Relaxed surfaces of MoO3 (P21/c)

Miller indices refer to the conventional cell with roughly a = 7.2 Å, b = 7.6 Å, c = 10.5 Å, beta = 132.0°. A slab's termination, or an adsorbate's site, needn't be the most stable one. Unless it was free, the lattice is the bulk crystal's, which may come from another functional.

A (001) slab with CH3 added as an adsorbate (CH3Mo8O24, net moment 0.6 μB), relaxed in r2SCAN with the first 18 atoms held:
36
Lattice="7.191 0 0 0 7.6176 0 0 0 22.4729" pbc="T T F"
O 5.266 3.756 5.904
O 2.168 7.226 5.882
Mo 5.517 4.052 7.525
Mo 1.945 7.307 7.531
O 0.086 0.125 7.576
O 0.194 3.691 7.621
O 5.63 5.808 7.633
O 2.083 1.82 7.797
O 1.791 5.618 8.031
O 3.693 3.943 8.13
O 3.783 7.491 8.07
O 5.454 1.976 8.204
Mo 1.907 3.487 8.338
Mo 5.582 0.224 8.356
O 1.664 0.103 9.968
O 1.664 3.401 10.017
O 5.834 4.217 9.956
O 5.835 7.514 10.005
Mo 5.581 4.059 11.624
Mo 1.896 7.355 11.6
O 3.766 3.668 11.739
O 2 5.584 11.683
O 3.687 0.048 11.979
O 5.655 1.973 12
O 1.871 1.802 12.212
Mo 1.954 3.547 12.218
O 5.424 5.729 12.234
O 0.132 3.882 12.318
O 0.225 7.477 12.415
Mo 5.535 0.234 12.457
O 2.325 3.874 13.995
O 5.335 0.293 14.117
H 4.271 4.366 14.448
H 3.857 2.63 14.618
C 3.499 3.654 14.756
H 3.258 3.824 15.805
